Relaxed surfaces of Ta9VO25 (I-4)

Miller indices refer to the conventional cell with roughly a = 15.8 Å, c = 3.8 Å. A slab's termination, or an adsorbate's site, needn't be the most stable one. Unless it was free, the lattice is the bulk crystal's, which may come from another functional.

A (101) slab (50 O, 18 Ta and 2 V atoms), relaxed in r2SCAN with the first 30 atoms held:
70
Lattice="11.2891 0 0 0.3245 11.2845 0 0 0 22.5051" pbc="T T F"
O 7.226 5.787 8.488
O 2.164 10.533 8.454
O 0.698 1.82 8.691
Ta 9.037 4.911 8.712
Ta 3.869 9.9 8.651
O 10.855 4.331 8.893
O 5.926 8.994 8.859
O 4.308 0.311 9.091
Ta 1.282 3.511 9.073
O 9.76 7.009 9.172
O 3.185 2.846 9.281
Ta 4.848 2.114 9.453
O 2.128 5.546 9.563
O 6.959 1.33 9.71
O 5.653 3.902 9.954
O 11.289 10.969 10.121
O 5.297 6.738 10.373
O 4.003 9.321 10.549
O 8.84 5.111 10.66
Ta 6.12 8.544 10.766
O 7.786 7.814 10.926
O 1.208 3.648 11.05
V 5.32 5.169 11.05
Ta 9.685 7.145 11.156
O 6.648 10.335 11.199
O 11.408 6.331 11.298
O 5.036 1.657 11.4
Ta 7.094 0.752 11.602
Ta 1.924 5.739 11.551
O 10.267 8.834 11.55
O 6.48 4.924 6.031
O 6.22 7.597 6.37
O 4.79 9.898 6.925
O 7.336 11.117 7.046
O 9.527 5.866 7.074
V 6.061 5.966 7.129
O 8.524 8.576 7.114
Ta 6.637 9.288 7.14
O 0.786 7.031 7.167
O 4.263 5.808 7.335
O 1.843 4.395 7.48
Ta 10.202 7.667 7.484
O 5.793 2.234 7.785
Ta 2.459 6.296 7.841
O 10.98 9.465 7.753
O 9.414 0.749 8.008
Ta 7.615 1.452 7.955
O 8.371 3.253 8.105
O 3.143 7.996 8.402
Ta 11.52 11.214 8.435
O 3.777 4.867 11.662
O 8.776 0.118 11.871
O 7.793 2.674 11.948
O 2.634 7.338 12.226
O 1.614 9.864 12.168
Ta 8.494 4.401 12.34
O 6.568 5.023 12.288
Ta 3.339 9.111 12.252
Ta 11.024 10.616 12.291
O 0.233 1.235 12.456
O 5.2 8.431 12.472
Ta 0.78 2.999 12.747
O 9.084 6.231 12.781
O 10.258 3.654 12.941
Ta 4.268 1.214 13.048
O 3.946 10.797 13.145
O 1.521 4.831 13.163
O 2.728 2.295 13.346
O 6.099 0.974 13.463
O 10.761 10.352 13.973

A (101) slab (50 O, 18 Ta and 2 V atoms), relaxed in r2SCAN with the first 23 atoms held:
70
Lattice="11.2891 0 0 0.3245 11.2845 0 0 0 22.5051" pbc="T T F"
O 10.761 10.352 6.032
O 6.099 0.974 6.542
O 2.728 2.295 6.658
O 1.521 4.831 6.842
O 3.946 10.797 6.86
Ta 4.268 1.214 6.957
O 10.258 3.654 7.064
O 9.084 6.231 7.224
Ta 0.78 2.999 7.258
O 0.233 1.235 7.549
O 5.2 8.431 7.533
Ta 8.494 4.401 7.664
O 6.568 5.023 7.717
Ta 11.024 10.616 7.714
O 2.634 7.338 7.778
Ta 3.339 9.111 7.753
O 1.614 9.864 7.837
O 8.776 0.118 8.134
O 7.793 2.674 8.057
O 3.777 4.867 8.343
Ta 7.094 0.752 8.403
Ta 1.924 5.739 8.454
O 10.267 8.834 8.455
O 4.792 1.568 8.709
Ta 9.69 7.15 8.746
O 11.451 6.351 8.778
O 6.604 10.366 8.779
V 5.345 5.112 8.943
O 7.798 7.791 8.938
O 1.156 3.543 9.034
Ta 6.149 8.505 9.134
O 8.77 4.96 9.439
O 3.902 9.359 9.529
O 5.374 6.675 9.664
O 11.354 11.102 9.855
O 5.575 3.815 10.036
O 7.04 1.203 10.32
O 2.132 5.602 10.45
Ta 4.693 2.087 10.726
O 9.693 7.062 10.775
O 4.167 0.273 10.934
O 3.064 2.858 10.937
O 10.673 4.262 11.11
O 6.297 8.949 11.092
Ta 1.135 3.502 11.181
Ta 8.892 4.887 11.581
O 2.983 8.066 11.633
Ta 3.639 9.913 11.555
Ta 11.435 11.263 11.591
O 0.575 1.836 11.755
O 7.057 5.662 11.839
O 9.344 0.691 12.039
O 2.041 10.684 12.02
Ta 7.56 1.398 12.095
O 10.899 9.458 12.124
O 8.308 3.207 12.212
Ta 2.358 6.337 12.173
O 5.734 2.183 12.296
Ta 10.176 7.721 12.44
O 1.657 4.49 12.662
O 4.092 5.889 12.819
Ta 6.7 9.25 12.843
O 0.703 7.08 12.851
O 9.504 5.889 13.02
O 8.534 8.561 13.009
O 4.765 9.809 13.04
O 7.285 11.1 13.041
V 5.887 5.989 13.135
O 6.162 7.637 13.743
O 6.205 5.002 14.315

A (101) slab with H added as an adsorbate (1 H, 50 O, 18 Ta and 2 V atoms, net moment 1 μB), relaxed in r2SCAN with the first 23 atoms held:
71
Lattice="11.2891 0 0 0.3245 11.2845 0 0 0 22.5051" pbc="T T F"
O 10.761 10.352 6.032
O 6.099 0.974 6.542
O 2.728 2.295 6.658
O 1.521 4.831 6.842
O 3.946 10.797 6.86
Ta 4.268 1.214 6.957
O 10.258 3.654 7.064
O 9.084 6.231 7.224
Ta 0.78 2.999 7.258
O 0.233 1.235 7.549
O 5.2 8.431 7.533
Ta 8.494 4.401 7.664
O 6.568 5.023 7.717
Ta 11.024 10.616 7.714
O 2.634 7.338 7.778
Ta 3.339 9.111 7.753
O 1.614 9.864 7.837
O 8.776 0.118 8.134
O 7.793 2.674 8.057
O 3.777 4.867 8.343
Ta 7.094 0.752 8.403
Ta 1.924 5.739 8.454
O 10.267 8.834 8.455
O 4.773 1.575 8.716
Ta 9.691 7.149 8.747
O 11.451 6.356 8.752
O 6.609 10.371 8.801
V 5.343 5.112 8.944
O 1.157 3.534 9.028
O 7.795 7.795 8.991
Ta 6.137 8.505 9.144
O 8.788 4.949 9.428
O 3.915 9.39 9.516
O 5.347 6.675 9.649
O 11.422 11.051 9.849
O 5.565 3.816 10.055
O 6.995 1.226 10.343
O 2.124 5.587 10.437
Ta 4.671 2.087 10.692
O 9.762 7.076 10.767
O 3.055 2.824 10.9
O 4.276 0.284 10.997
O 10.667 4.261 11.081
O 6.124 8.92 11.116
Ta 1.088 3.513 11.172
Ta 8.845 4.881 11.591
O 2.955 8.096 11.616
Ta 3.717 9.87 11.571
Ta 11.535 11.219 11.581
O 7.118 5.678 11.697
O 0.563 1.829 11.756
O 9.381 0.659 11.971
O 2.128 10.711 11.973
Ta 7.665 1.323 12.083
O 8.307 3.18 12.248
Ta 2.343 6.341 12.169
O 10.946 9.478 12.18
O 5.725 2.305 12.382
Ta 10.189 7.71 12.444
O 1.638 4.485 12.649
O 4.02 5.943 12.813
H 5.755 3.148 12.945
O 0.691 7.093 12.893
O 8.534 8.598 12.938
Ta 6.669 9.176 12.863
O 9.493 5.904 13.022
O 7.274 11.112 13.009
V 5.889 5.854 13.083
O 4.76 9.821 13.112
O 6.191 7.598 13.733
O 6.001 4.448 13.887

A (101) slab with H added as an adsorbate (1 H, 50 O, 18 Ta and 2 V atoms, net moment 1 μB), relaxed in r2SCAN with the first 23 atoms held:
71
Lattice="11.2891 0 0 0.3245 11.2845 0 0 0 22.5051" pbc="T T F"
O 10.761 10.352 6.032
O 6.099 0.974 6.542
O 2.728 2.295 6.658
O 1.521 4.831 6.842
O 3.946 10.797 6.86
Ta 4.268 1.214 6.957
O 10.258 3.654 7.064
O 9.084 6.231 7.224
Ta 0.78 2.999 7.258
O 0.233 1.235 7.549
O 5.2 8.431 7.533
Ta 8.494 4.401 7.664
O 6.568 5.023 7.717
Ta 11.024 10.616 7.714
O 2.634 7.338 7.778
Ta 3.339 9.111 7.753
O 1.614 9.864 7.837
O 8.776 0.118 8.134
O 7.793 2.674 8.057
O 3.777 4.867 8.343
Ta 7.094 0.752 8.403
Ta 1.924 5.739 8.454
O 10.267 8.834 8.455
O 4.789 1.602 8.701
Ta 9.682 7.155 8.75
O 11.451 6.347 8.759
O 6.606 10.367 8.776
V 5.345 5.129 8.935
O 1.169 3.513 9.041
O 7.794 7.792 8.989
Ta 6.136 8.52 9.147
O 8.8 4.932 9.442
O 3.906 9.394 9.505
O 5.349 6.68 9.661
O 11.33 11.028 9.851
O 5.597 3.843 10.038
O 7.041 1.195 10.322
O 2.097 5.567 10.474
Ta 4.714 2.154 10.735
O 9.719 7.061 10.769
O 4.174 0.332 10.891
O 3.098 2.928 11.042
Ta 1.09 3.495 11.083
O 6.11 8.963 11.097
O 10.758 4.348 11.168
Ta 3.68 10.007 11.536
O 0.562 1.832 11.614
Ta 8.812 4.924 11.602
O 2.961 8.145 11.555
Ta 11.43 11.216 11.583
O 7.109 5.681 11.799
O 9.363 0.681 12.038
O 2.062 10.746 11.996
Ta 7.577 1.379 12.103
Ta 2.344 6.5 12.135
O 8.334 3.198 12.211
O 10.946 9.448 12.174
O 5.746 2.225 12.293
Ta 10.134 7.714 12.447
O 1.683 4.421 12.777
O 0.691 7.074 12.882
O 8.512 8.599 12.903
Ta 6.63 9.238 12.852
O 9.499 5.914 13.041
O 3.912 5.987 12.964
O 4.717 9.934 13.06
O 7.281 11.128 13.055
H 2.451 4.017 13.201
V 5.828 5.916 13.194
O 6.127 7.718 13.737
O 6.178 5.021 14.439

A (101) slab with H added as an adsorbate (1 H, 50 O, 18 Ta and 2 V atoms, net moment 1 μB), relaxed in r2SCAN with the first 22 atoms held:
71
Lattice="11.2891 0 0 0.3245 11.2845 0 0 0 22.5051" pbc="T T F"
O 6.48 4.924 6.032
O 6.22 7.597 6.37
O 4.79 9.898 6.925
O 7.336 11.117 7.047
O 9.527 5.866 7.075
V 6.061 5.966 7.129
O 8.524 8.576 7.115
Ta 6.637 9.288 7.14
O 0.786 7.031 7.167
O 4.263 5.808 7.335
O 1.843 4.395 7.48
Ta 10.202 7.667 7.484
O 5.793 2.234 7.785
Ta 2.459 6.296 7.841
O 10.98 9.465 7.753
O 9.414 0.749 8.008
Ta 7.615 1.452 7.956
O 8.371 3.253 8.105
O 3.143 7.996 8.403
Ta 11.52 11.214 8.435
O 7.226 5.787 8.488
O 2.164 10.533 8.455
O 0.69 1.671 7.882
Ta 9.019 4.902 8.562
Ta 3.833 9.839 8.562
Ta 1.155 3.242 8.719
O 10.793 4.201 8.804
O 6.207 9.007 8.922
O 4.344 0.228 9.117
O 3.052 2.735 9.195
O 9.962 7.163 9.266
Ta 4.753 2.07 9.352
O 7.175 1.137 9.733
O 2.239 5.774 9.681
O 5.606 3.728 10.048
O 11.371 11.193 10.193
O 8.87 5.089 10.545
O 5.477 6.791 10.454
O 4.129 9.331 10.532
O 0.796 3.107 10.696
Ta 6.312 8.558 10.942
V 5.435 5.153 11.036
O 7.992 7.847 11.078
Ta 9.874 7.178 11.346
O 6.836 10.398 11.308
O 4.733 1.547 11.371
O 0.237 6.176 11.412
Ta 2.115 5.737 11.649
Ta 7.489 0.753 11.696
O 3.812 4.87 11.745
O 7.852 2.649 11.808
O 10.533 8.807 11.816
O 9.13 0.141 12.107
O 1.815 9.9 12.107
Ta 8.402 4.472 12.221
Ta 3.505 9.117 12.257
O 2.711 7.337 12.406
Ta 0.396 2.989 12.474
O 6.62 4.99 12.457
Ta 11.301 10.597 12.476
O 5.352 8.447 12.58
O 0.522 1.188 12.818
O 9.195 6.176 12.824
O 10.007 3.568 12.988
O 1.616 4.346 12.998
Ta 4.637 1.031 13.094
O 4.068 10.693 13.307
O 6.466 0.881 13.396
H 3.609 3.311 13.81
O 3.82 2.402 14.077
O 11.124 10.229 14.143

A (101) slab (50 O, 18 Ta and 2 V atoms), relaxed in r2SCAN with the first 22 atoms held:
70
Lattice="11.2891 0 0 0.3245 11.2845 0 0 0 22.5051" pbc="T T F"
O 6.48 4.924 6.032
O 6.22 7.597 6.37
O 4.79 9.898 6.925
O 7.336 11.117 7.047
O 9.527 5.866 7.075
V 6.061 5.966 7.129
O 8.524 8.576 7.115
Ta 6.637 9.288 7.14
O 0.786 7.031 7.167
O 4.263 5.808 7.335
O 1.843 4.395 7.48
Ta 10.202 7.667 7.484
O 5.793 2.234 7.785
Ta 2.459 6.296 7.841
O 10.98 9.465 7.753
O 9.414 0.749 8.008
Ta 7.615 1.452 7.956
O 8.371 3.253 8.105
O 3.143 7.996 8.403
Ta 11.52 11.214 8.435
O 7.226 5.787 8.488
O 2.164 10.533 8.455
O 0.688 1.752 8.202
Ta 3.824 9.828 8.546
Ta 9.011 4.914 8.573
Ta 1.216 3.395 8.863
O 6.184 8.971 8.92
O 10.8 4.239 8.962
O 4.35 0.233 9.051
O 3.125 2.79 9.092
Ta 4.755 2.053 9.33
O 9.896 7.172 9.256
O 2.251 5.703 9.631
O 7.123 1.178 9.765
O 5.609 3.757 10.155
O 11.239 11.062 10.161
O 5.561 6.628 10.531
O 4.109 9.317 10.496
O 8.914 5.077 10.578
O 1.306 3.522 10.938
Ta 6.247 8.587 10.962
O 7.93 7.866 11.111
V 5.474 5.084 11.238
O 4.41 1.51 11.265
O 0.25 6.351 11.304
O 6.733 10.406 11.32
Ta 9.796 7.207 11.351
Ta 2.002 5.736 11.666
Ta 7.31 0.801 11.78
O 3.895 4.938 11.846
O 7.971 2.631 11.863
O 10.407 8.826 11.878
O 1.705 9.898 12.023
Ta 3.385 9.127 12.197
O 8.885 0.066 12.251
Ta 8.655 4.381 12.263
O 2.674 7.358 12.346
O 0.309 1.204 12.434
Ta 11.165 10.634 12.426
O 6.747 4.902 12.456
O 5.256 8.438 12.554
Ta 0.874 2.958 12.656
O 10.345 3.606 12.887
O 9.24 6.175 12.851
Ta 4.163 1.183 13.004
O 1.535 4.772 13.191
O 3.947 10.719 13.241
O 6.071 1.18 13.295
O 2.672 2.272 13.421
O 11.178 10.4 14.132
